Relaxed structures: I-43m Pd16S7(110) on Fm-3m Au(110)

2 cells of Pd16S7(110) on 9 of Au(110), with [001] along [1-1-4]; the film is strained by −2.6% and −2.6% in the plane and +3.3% along its normal. The learned potential PET-MAD placed the film on the substrate, for up to three pairs of terminations. DFT then relaxed up to 6 Å on each side of the interface, with the rest of the substrate held and the rest of the film rigid, and the same atoms of each slab alone.

The interface (72 Au, 64 Pd and 28 S atoms), relaxed in r2SCAN+rVV10:
164
Lattice="2.9074 8.2232 0 -11.6294 4.1116 0 0 0 38.4" pbc="T T F"
Au -4.355 2.052 7.611
Au -1.447 2.052 7.611
Au -10.17 6.164 7.611
Au -7.262 6.164 7.611
Au -4.355 6.164 7.611
Au -1.447 6.164 7.611
Au 1.46 6.164 7.611
Au -7.262 10.275 7.611
Au -4.355 10.275 7.611
Au -8.717 4.108 8.87
Au -5.81 4.108 8.87
Au -2.903 4.108 8.87
Au 0.005 4.108 8.87
Au -8.717 8.22 8.87
Au -5.81 8.22 8.87
Au -2.903 8.22 8.87
Au 0.005 8.22 8.87
Au -8.717 12.331 8.87
Au -4.357 2.054 10.454
Au -1.45 2.054 10.454
Au -10.172 6.166 10.454
Au -7.264 6.166 10.454
Au -4.357 6.166 10.454
Au -1.45 6.166 10.454
Au 1.458 6.166 10.454
Au -7.264 10.278 10.454
Au -4.357 10.278 10.454
Au 0.002 0.001 11.868
Au -8.72 4.112 11.868
Au -5.813 4.112 11.868
Au -2.906 4.112 11.868
Au 0.001 4.112 11.868
Au -8.72 8.224 11.868
Au -5.813 8.224 11.868
Au -2.906 8.224 11.868
Au 0.001 8.224 11.868
Au -7.267 6.135 13.324
Au -10.193 6.152 13.314
Au -4.328 6.169 13.325
Au 1.42 6.178 13.327
Au -7.287 10.285 13.341
Au -4.338 10.265 13.333
Au -4.351 2.042 13.363
Au -1.449 2.052 13.373
Au -1.457 6.196 13.374
Au -5.783 4.09 14.749
Au -8.747 8.208 14.693
Au -5.814 8.216 14.698
Au -8.725 4.041 14.761
Au -2.877 4.083 14.786
Au -0.045 4.131 14.794
Au 2.875 8.196 14.785
Au 0.005 8.274 14.835
Au -2.883 8.25 14.855
Au -10.229 6.095 16.141
Au -7.283 6.115 16.191
Au -4.25 6.151 16.16
Au 1.393 6.213 16.198
Au -7.318 10.212 16.281
Au -4.311 10.246 16.273
Au -4.34 2.016 16.351
Au -1.482 2.047 16.399
Au -1.397 6.377 16.414
Au -8.835 8.103 17.479
Au -5.662 8.156 17.465
Au -8.785 3.975 17.589
Au -5.883 4.091 17.553
Au -2.726 4.261 17.634
Au -0.002 0.055 17.727
Au 0.017 4.113 17.655
Au -2.852 8.319 18.02
Au 0.035 8.481 18.087
Pd -4.475 6.004 18.917
Pd -10.153 6.107 18.931
Pd 1.704 6.222 18.918
Pd -4.205 2.546 19.11
Pd -7.203 6.519 19.053
Pd -7.306 9.567 19.066
Pd -1.408 2.362 19.514
S -0.425 6.509 19.839
S -7.646 4.452 19.892
Pd -5.211 8.393 20.131
Pd -6.666 2.443 20.222
Pd -9.711 3.659 20.311
Pd -2.247 5.166 20.262
Pd 0.432 4.337 20.41
S -4.275 4.309 20.624
S -2.84 8.575 20.588
S -8.576 10.478 20.794
S -10.047 6.674 21.087
Pd 2.111 8.393 21.326
Pd -7.983 7.498 21.517
Pd -0.884 9.458 21.454
Pd -5.2 6.188 21.649
S -1.764 2.174 21.903
Pd -7.482 4.858 22.122
Pd -0.101 6.927 22.057
S -6.006 8.286 22.277
Pd -5.257 3.314 22.438
Pd -2.757 7.035 22.366
Pd -5.473 10.552 22.399
Pd -9.631 9.409 22.529
Pd -1.07 4.388 22.612
Pd -10.118 5.02 22.622
Pd -3.046 3.045 24.104
S -2.643 5.455 24.076
Pd 2.357 7.555 24.149
Pd -4.597 8.237 24.136
Pd -1.623 8.971 24.145
Pd -7.346 9.168 24.122
S -3.422 10.38 24.113
S -6.99 11.545 24.145
Pd -0.411 2.047 24.17
S 0.88 4.149 24.177
Pd -4.908 5.496 24.226
Pd -8.895 6.931 24.21
S 0.116 7.558 24.209
S -7.152 5.514 24.252
Pd -0.982 4.397 25.701
Pd -5.343 10.564 25.701
Pd -5.2 3.255 25.794
Pd -10.077 4.958 25.785
Pd -2.809 7.014 25.785
Pd -9.561 9.423 25.794
S -1.775 2.189 26.239
S -6.136 8.357 26.239
Pd -7.392 4.816 26.356
Pd -0.123 6.872 26.356
Pd -5.207 6.356 26.894
Pd -8.12 7.39 26.892
Pd 2.062 8.412 26.894
Pd -0.852 9.446 26.892
S -4.238 4.388 27.481
S -10.11 6.456 27.467
S -2.841 8.512 27.467
S -8.599 10.555 27.481
Pd 0.61 4.359 27.942
Pd -2.259 5.376 27.939
Pd -3.752 10.526 27.942
Pd -6.62 11.544 27.939
Pd -1.546 2.832 28.532
Pd -5.907 8.999 28.532
S -7.565 4.308 28.627
S -0.297 6.364 28.627
Pd -4.19 2.823 29.145
Pd -11.121 5.277 29.14
Pd -6.78 6.527 29.145
Pd -3.852 7.333 29.14
Pd 0.489 8.583 29.145
Pd -8.551 8.99 29.145
Pd -6.113 4.139 30.464
Pd -8.8 5.089 30.465
Pd 1.156 6.195 30.464
Pd -1.532 7.145 30.465
Pd 0.942 3.515 30.562
Pd -3.043 4.922 30.562
Pd -3.419 9.682 30.562
Pd -7.404 11.09 30.562
S -1.308 3.49 30.717
S -5.669 9.658 30.717
S -4.979 6.154 30.776
S -8.409 7.366 30.781
S 2.289 8.21 30.776
S -1.141 9.422 30.781

The strained slab of I-43m Pd16S7(110) alone (64 Pd and 28 S atoms), relaxed in r2SCAN+rVV10:
92
Lattice="2.9074 8.2232 0 -11.6294 4.1116 0 0 0 25.6" pbc="T T F"
Pd 0.326 0.983 7.127
Pd -4.17 2.575 7.129
Pd -6.801 6.491 7.071
Pd -4.035 7.15 7.127
Pd 0.467 8.545 7.071
Pd -8.529 8.746 7.128
S -7.55 4.374 7.343
S -0.279 6.427 7.344
Pd -1.578 2.749 7.897
Pd -5.937 8.916 7.896
Pd 0.575 4.408 8.022
Pd -2.212 5.391 8.022
Pd -3.787 10.579 8.02
Pd -6.574 11.559 8.023
S -4.199 4.426 8.363
S -10.122 6.518 8.363
S -2.85 8.577 8.356
S -8.56 10.593 8.366
Pd -5.24 6.252 9.337
Pd -8.166 7.285 9.337
Pd 2.027 8.308 9.337
Pd -0.897 9.341 9.34
Pd -7.429 4.713 9.665
Pd -0.161 6.768 9.666
S -1.822 2.07 10.038
S -6.183 8.238 10.036
Pd -2.804 7.106 10.146
Pd -5.162 3.313 10.152
Pd -10.073 5.046 10.15
Pd -9.523 9.48 10.154
Pd -1.031 4.295 10.329
Pd -5.392 10.463 10.329
S 0.97 4.184 11.815
S -2.667 5.462 11.802
S -3.39 10.352 11.814
S -7.028 11.627 11.805
Pd -0.301 2.016 11.895
Pd -3.036 2.983 11.898
S -7.194 5.382 11.862
Pd -4.942 5.464 11.928
Pd -8.895 6.859 11.933
S 0.074 7.438 11.862
Pd 2.327 7.52 11.929
Pd -4.661 8.184 11.893
Pd -1.626 8.915 11.934
Pd -7.396 9.149 11.899
Pd -0.988 4.39 13.413
Pd -5.349 10.558 13.413
Pd -5.206 3.249 13.507
Pd -10.083 4.952 13.497
Pd -2.814 7.007 13.497
Pd -9.567 9.417 13.507
S -1.781 2.183 13.952
S -6.142 8.35 13.952
Pd -7.397 4.809 14.068
Pd -0.129 6.865 14.068
Pd -5.213 6.35 14.606
Pd -8.126 7.383 14.605
Pd 2.056 8.405 14.606
Pd -0.858 9.439 14.605
S -4.244 4.381 15.193
S -10.115 6.45 15.18
S -2.847 8.505 15.18
S -8.605 10.549 15.193
Pd 0.604 4.352 15.654
Pd -2.265 5.37 15.652
Pd -3.757 10.52 15.654
Pd -6.626 11.537 15.652
Pd -1.552 2.825 16.244
Pd -5.913 8.993 16.244
S -7.571 4.302 16.339
S -0.303 6.358 16.339
Pd -4.196 2.816 16.858
Pd -11.127 5.271 16.852
Pd -6.786 6.521 16.858
Pd -3.858 7.327 16.852
Pd 0.483 8.577 16.858
Pd -8.557 8.984 16.858
Pd -6.119 4.133 18.176
Pd -8.806 5.083 18.177
Pd 1.15 6.189 18.176
Pd -1.538 7.139 18.177
Pd 0.937 3.508 18.275
Pd -3.049 4.916 18.274
Pd -3.424 9.676 18.275
Pd -7.41 11.084 18.274
S -1.314 3.484 18.429
S -5.675 9.651 18.429
S -4.985 6.148 18.488
S -8.415 7.36 18.494
S 2.283 8.204 18.488
S -1.147 9.416 18.494

The interface (72 Au, 64 Pd and 28 S atoms), relaxed in r2SCAN+rVV10:
164
Lattice="2.9074 8.2232 0 -11.6294 4.1116 0 0 0 38.4" pbc="T T F"
Au -4.355 2.052 7.461
Au -1.447 2.052 7.461
Au -10.17 6.164 7.461
Au -7.262 6.164 7.461
Au -4.355 6.164 7.461
Au -1.447 6.164 7.461
Au 1.46 6.164 7.461
Au -7.262 10.275 7.461
Au -4.355 10.275 7.461
Au -8.717 4.108 8.72
Au -5.81 4.108 8.72
Au -2.903 4.108 8.72
Au 0.005 4.108 8.72
Au -8.717 8.22 8.72
Au -5.81 8.22 8.72
Au -2.903 8.22 8.72
Au 0.005 8.22 8.72
Au -8.717 12.331 8.72
Au -4.357 2.054 10.304
Au -1.45 2.054 10.304
Au -10.172 6.166 10.304
Au -7.264 6.166 10.304
Au -4.357 6.166 10.304
Au -1.45 6.166 10.304
Au 1.458 6.166 10.304
Au -7.264 10.278 10.304
Au -4.357 10.278 10.304
Au 0.002 0.001 11.718
Au -8.72 4.112 11.718
Au -5.813 4.112 11.718
Au -2.906 4.112 11.718
Au 0.001 4.112 11.718
Au -8.72 8.224 11.718
Au -5.813 8.224 11.718
Au -2.906 8.224 11.718
Au 0.001 8.224 11.718
Au -4.354 2.058 13.178
Au -1.459 2.06 13.168
Au -10.172 6.162 13.165
Au -7.27 6.17 13.166
Au -4.364 6.16 13.188
Au -1.459 6.188 13.182
Au 1.461 6.187 13.191
Au -7.275 10.25 13.208
Au -4.365 10.257 13.181
Au -8.733 4.05 14.585
Au -5.813 4.092 14.598
Au -2.895 4.144 14.644
Au 0.012 4.144 14.555
Au -2.924 8.225 14.606
Au 0.007 8.252 14.645
Au -8.724 12.318 14.637
Au -8.741 8.22 14.657
Au -5.832 8.185 14.656
Au -10.173 6.131 16.043
Au -4.341 2.083 16.106
Au -1.427 2.103 16.056
Au -7.328 6.103 16.06
Au -1.395 6.245 16.118
Au -4.423 10.206 16.126
Au -4.367 6.122 16.16
Au 1.48 6.227 16.166
Au -7.35 10.205 16.185
Au 0.034 4.144 17.342
Au -8.754 4.016 17.401
Au -5.855 4.012 17.401
Au -2.942 8.208 17.388
Au -2.755 4.251 17.532
Au -5.935 8.034 17.489
Au 0.039 8.388 17.497
Au 0.029 0.117 17.556
Au -8.831 8.147 17.583
Pd -8.754 10.275 19.449
S -2.648 2.444 19.475
Pd -0.325 2.493 19.457
S -9.631 6.632 19.519
S 0.894 7.316 19.546
S -6.203 5.431 19.572
Pd -2.79 6.311 19.561
S -6.881 8.973 19.637
Pd -7.34 3.376 19.705
Pd -4.345 4.016 19.713
Pd -0.21 5.281 19.744
S -2.334 8.6 19.715
Pd -4.606 8.901 19.717
Pd -10.059 4.299 19.775
Pd -0.794 0.297 21.122
Pd -8.049 5.707 21.115
Pd -9.831 8.243 21.129
Pd -5.495 2.068 21.243
Pd -5.009 6.551 21.175
Pd -0.798 7.631 21.259
S -8.819 3.487 21.677
S -1.624 5.47 21.677
Pd -2.823 1.983 21.765
Pd -7.178 8.162 21.785
Pd -0.644 3.477 22.251
Pd -3.582 4.524 22.345
Pd -7.905 10.71 22.291
Pd -5.023 9.699 22.35
S 0.257 1.484 22.784
S 1.757 5.633 22.848
S -5.551 3.617 22.889
S -4.08 7.728 22.877
Pd -6.481 5.608 23.401
Pd -9.405 6.588 23.357
Pd 0.823 7.612 23.437
Pd -2.096 8.653 23.44
Pd -8.651 4.023 23.93
Pd -1.384 6.057 23.927
S -3.014 1.404 24.048
S -7.437 7.591 24.045
Pd -6.481 2.41 24.522
Pd -11.341 4.148 24.517
Pd 0.787 4.466 24.522
Pd -4.073 6.204 24.517
Pd -2.272 3.579 24.608
Pd -6.633 9.746 24.608
Pd -1.547 1.199 26.136
Pd -4.327 2.191 26.142
S -8.465 4.561 26.139
Pd -6.215 4.654 26.103
Pd -10.155 6.055 26.11
S -1.196 6.617 26.139
Pd 1.054 6.709 26.103
Pd -5.908 7.366 26.136
Pd -2.887 8.111 26.11
Pd -8.688 8.359 26.142
S -0.311 3.349 26.216
S -3.939 4.64 26.216
S -4.672 9.516 26.216
S -8.3 10.808 26.216
Pd -2.299 3.491 27.709
Pd -6.66 9.658 27.709
Pd -6.438 2.49 27.881
Pd -11.341 4.23 27.884
Pd 0.83 4.546 27.881
Pd -4.072 6.286 27.884
S -3.083 1.289 27.965
S -7.444 7.457 27.965
Pd -8.707 3.874 28.319
Pd -1.439 5.93 28.319
Pd -6.542 5.481 28.672
Pd -9.381 6.485 28.688
Pd 0.726 7.537 28.672
Pd -2.113 8.541 28.688
S 0.318 1.566 29.704
S -5.548 3.639 29.694
S 1.72 5.695 29.694
S -4.043 7.734 29.704
Pd -0.693 3.535 29.998
Pd -3.521 4.529 29.995
Pd -5.054 9.703 29.998
Pd -7.882 10.697 29.995
Pd -2.855 1.902 30.152
Pd -7.216 8.07 30.152
S -8.839 3.507 30.633
S -1.57 5.563 30.633
Pd -8.079 5.63 30.925
Pd -5.312 6.307 30.876
Pd -0.811 7.685 30.925
Pd -9.807 7.913 30.889
Pd 1.956 8.363 30.876
Pd -2.539 9.969 30.889

The strained slab of I-43m Pd16S7(110) alone (64 Pd and 28 S atoms), relaxed in r2SCAN+rVV10:
92
Lattice="2.9074 8.2232 0 -11.6294 4.1116 0 0 0 25.6" pbc="T T F"
S -2.537 2.809 7.126
S -6.281 5.334 7.072
S -9.666 6.532 7.071
S 0.987 7.39 7.072
S -2.398 8.588 7.072
S -6.898 8.976 7.127
Pd -0.305 2.659 7.274
Pd -4.367 4.094 7.276
Pd -4.666 8.827 7.274
Pd -8.729 10.262 7.276
Pd -7.381 3.336 7.439
Pd -10.067 4.286 7.437
Pd -0.113 5.392 7.439
Pd -2.798 6.342 7.437
Pd -0.802 0.33 8.723
Pd -5.445 1.969 8.726
Pd -8.046 5.725 8.724
Pd -5.163 6.497 8.723
Pd -0.778 7.781 8.724
Pd -9.806 8.137 8.726
Pd -2.802 2.061 9.314
S -8.833 3.51 9.266
S -1.564 5.566 9.266
Pd -7.163 8.228 9.314
Pd -0.652 3.542 9.9
Pd -3.547 4.564 9.903
Pd -5.013 9.709 9.9
Pd -7.908 10.731 9.903
S 0.228 1.521 10.407
S -5.497 3.537 10.415
S 1.771 5.593 10.415
S -4.133 7.688 10.407
Pd -6.443 5.533 10.987
Pd -9.41 6.579 10.987
Pd 0.826 7.588 10.987
Pd -2.142 8.635 10.987
Pd -8.644 4.026 11.509
Pd -1.376 6.081 11.509
S -3.038 1.382 11.571
S -7.399 7.55 11.571
Pd -6.48 2.409 12.102
Pd -11.341 4.147 12.097
Pd 0.788 4.464 12.102
Pd -4.072 6.202 12.097
Pd -2.271 3.577 12.188
Pd -6.632 9.745 12.188
Pd -1.546 1.197 13.716
Pd -4.326 2.19 13.722
S -8.464 4.56 13.719
Pd -6.214 4.652 13.683
Pd -10.155 6.053 13.691
S -1.196 6.616 13.719
Pd 1.054 6.708 13.683
Pd -5.907 7.365 13.716
Pd -2.886 8.109 13.691
Pd -8.687 8.357 13.722
S -0.311 3.347 13.796
S -3.938 4.639 13.796
S -4.672 9.515 13.796
S -8.299 10.806 13.796
Pd -2.298 3.489 15.289
Pd -6.659 9.656 15.289
S -3.083 1.288 15.545
Pd -6.437 2.489 15.461
Pd -11.34 4.229 15.464
Pd 0.831 4.545 15.461
Pd -4.072 6.285 15.464
S -7.443 7.455 15.545
Pd -8.707 3.873 15.899
Pd -1.438 5.928 15.899
Pd -6.542 5.479 16.252
Pd -9.381 6.484 16.268
Pd 0.727 7.535 16.252
Pd -2.112 8.54 16.268
S 0.318 1.565 17.284
S -5.548 3.638 17.274
S 1.721 5.694 17.274
S -4.043 7.732 17.284
Pd -0.692 3.534 17.578
Pd -3.52 4.528 17.575
Pd -5.053 9.701 17.578
Pd -7.881 10.695 17.575
Pd -2.854 1.901 17.732
Pd -7.215 8.068 17.732
S -8.838 3.505 18.213
S -1.57 5.561 18.213
Pd -8.078 5.628 18.505
Pd -5.312 6.305 18.456
Pd -0.81 7.684 18.505
Pd -9.807 7.912 18.469
Pd 1.957 8.361 18.456
Pd -2.538 9.968 18.469
